Relaxed structures: CsAlTe2

Films of CsAlTe2 with (100) faces were cut to different thicknesses. Each has the bulk's composition, and bare surfaces. Indices refer to the conventional cell of the ordered crystal (I4/mcm). The in-plane lattice was held at the bulk's, and all atoms relaxed.

The (100) surface of CsAlTe2 (I4/mcm), 4.5 Å film, relaxed in HSE06 (VASP):
8
Lattice="7.1538 0 0 0 9.2377 0 0 0 15.8075" pbc="T T F"
Te 0 1.451 6.578
Te 3.577 7.787 6.578
Al 1.788 0 7.904
Al 5.365 0 7.904
Cs 1.788 4.619 7.904
Cs 5.365 4.619 7.904
Te 3.577 1.451 9.229
Te 0 7.787 9.229

The (100) surface of CsAlTe2 (I4/mcm), 4.5 Å film, relaxed in PBEsol (GPAW):
8
Lattice="7.0735 0 0 0 8.9864 0 0 0 15.8075" pbc="T T F"
Te 0 1.437 6.54
Te 3.537 7.55 6.54
Al 1.768 0 7.904
Al 5.305 0 7.904
Cs 1.768 4.493 7.904
Cs 5.305 4.493 7.904
Te 3.537 1.437 9.268
Te 0 7.55 9.268

The (100) surface of CsAlTe2 (I4/mcm), 4.5 Å film, relaxed in r2SCAN (VASP):
8
Lattice="7.1546 0 0 0 9.2217 0 0 0 15.8075" pbc="T T F"
Te 0 1.448 6.564
Te 3.577 7.774 6.564
Al 1.789 0 7.904
Al 5.366 0 7.904
Cs 1.789 4.611 7.904
Cs 5.366 4.611 7.904
Te 3.577 1.448 9.243
Te 0 7.774 9.243

The (100) surface of CsAlTe2 (I4/mcm), 9.0 Å film, relaxed in HSE06 (VASP):
16
Lattice="7.1538 0 0 0 9.2377 0 0 0 20.2898" pbc="T T F"
Te 0 1.418 6.417
Te 3.577 7.82 6.417
Al 1.788 0 7.744
Al 5.365 0 7.744
Cs 1.788 4.619 7.991
Cs 5.365 4.619 7.991
Te 3.577 1.398 9.154
Te 0 7.84 9.154
Te 0 3.221 11.135
Te 3.577 6.017 11.135
Cs 1.788 0 12.298
Cs 5.365 0 12.298
Al 1.788 4.619 12.546
Al 5.365 4.619 12.546
Te 3.577 3.201 13.873
Te 0 6.037 13.873

The (100) surface of CsAlTe2 (I4/mcm), 9.0 Å film, relaxed in PBEsol (GPAW):
16
Lattice="7.0735 0 0 0 8.9864 0 0 0 20.2898" pbc="T T F"
Te 0 1.38 6.509
Te 3.537 7.607 6.509
Al 1.768 0 7.897
Al 5.305 0 7.897
Cs 1.768 4.493 7.95
Cs 5.305 4.493 7.95
Te 3.537 1.427 9.312
Te 0 7.559 9.312
Te 0 3.066 10.978
Te 3.537 5.92 10.978
Cs 1.768 0 12.34
Cs 5.305 0 12.34
Al 1.768 4.493 12.392
Al 5.305 4.493 12.392
Te 3.537 3.113 13.78
Te 0 5.873 13.78

The (100) surface of CsAlTe2 (I4/mcm), 9.0 Å film, relaxed in r2SCAN (VASP):
16
Lattice="7.1546 0 0 0 9.2217 0 0 0 20.2898" pbc="T T F"
Te 0 1.407 6.431
Te 3.577 7.815 6.431
Al 1.789 0 7.78
Al 5.366 0 7.78
Cs 1.789 4.611 7.952
Cs 5.366 4.611 7.952
Te 3.577 1.409 9.194
Te 0 7.813 9.194
Te 0 3.202 11.096
Te 3.577 6.02 11.096
Cs 1.789 0 12.338
Cs 5.366 0 12.338
Al 1.789 4.611 12.51
Al 5.366 4.611 12.51
Te 3.577 3.204 13.859
Te 0 6.018 13.859

The (100) surface of CsAlTe2 (I4/mcm), 13.4 Å film, relaxed in HSE06 (VASP):
24
Lattice="7.1538 0 0 0 9.2377 0 0 0 24.7721" pbc="T T F"
Te 0 1.401 6.4
Te 3.577 7.837 6.4
Al 1.788 0 7.748
Al 5.365 0 7.748
Cs 1.788 4.619 7.86
Cs 5.365 4.619 7.86
Te 3.577 1.409 9.146
Te 0 7.828 9.146
Te 0 3.227 11.004
Te 3.577 6.011 11.004
Cs 1.788 0 12.386
Cs 5.365 0 12.386
Al 1.788 4.619 12.386
Al 5.365 4.619 12.386
Te 3.577 3.227 13.768
Te 0 6.011 13.768
Te 0 1.409 15.626
Te 3.577 7.828 15.626
Cs 1.788 4.619 16.912
Cs 5.365 4.619 16.912
Al 1.788 0 17.024
Al 5.365 0 17.024
Te 3.577 1.401 18.372
Te 0 7.837 18.372

The (100) surface of CsAlTe2 (I4/mcm), 13.4 Å film, relaxed in PBEsol (GPAW):
24
Lattice="7.0735 0 0 0 8.9864 0 0 0 24.7721" pbc="T T F"
Te 0 1.378 6.517
Te 3.537 7.608 6.517
Al 1.768 0 7.908
Al 5.305 0 7.908
Cs 1.768 4.493 7.926
Cs 5.305 4.493 7.926
Te 3.537 1.435 9.312
Te 0 7.552 9.312
Te 0 3.094 10.977
Te 3.537 5.893 10.977
Cs 1.768 0 12.386
Cs 5.305 0 12.386
Al 1.768 4.493 12.386
Al 5.305 4.493 12.386
Te 3.537 3.094 13.795
Te 0 5.893 13.795
Te 0 1.435 15.46
Te 3.537 7.552 15.46
Cs 1.768 4.493 16.846
Cs 5.305 4.493 16.846
Al 1.768 0 16.864
Al 5.305 0 16.864
Te 3.537 1.378 18.255
Te 0 7.608 18.255

The (100) surface of CsAlTe2 (I4/mcm), 13.4 Å film, relaxed in r2SCAN (VASP):
24
Lattice="7.1546 0 0 0 9.2217 0 0 0 24.7721" pbc="T T F"
Te 0 1.396 6.402
Te 3.577 7.826 6.402
Al 1.789 0 7.765
Al 5.366 0 7.765
Cs 1.789 4.611 7.842
Cs 5.366 4.611 7.842
Te 3.577 1.419 9.168
Te 0 7.802 9.168
Te 0 3.215 10.993
Te 3.577 6.007 10.993
Cs 1.789 0 12.386
Cs 5.366 0 12.386
Al 1.789 4.611 12.386
Al 5.366 4.611 12.386
Te 3.577 3.215 13.779
Te 0 6.007 13.779
Te 0 1.419 15.604
Te 3.577 7.802 15.604
Cs 1.789 4.611 16.93
Cs 5.366 4.611 16.93
Al 1.789 0 17.007
Al 5.366 0 17.007
Te 3.577 1.396 18.37
Te 0 7.826 18.37
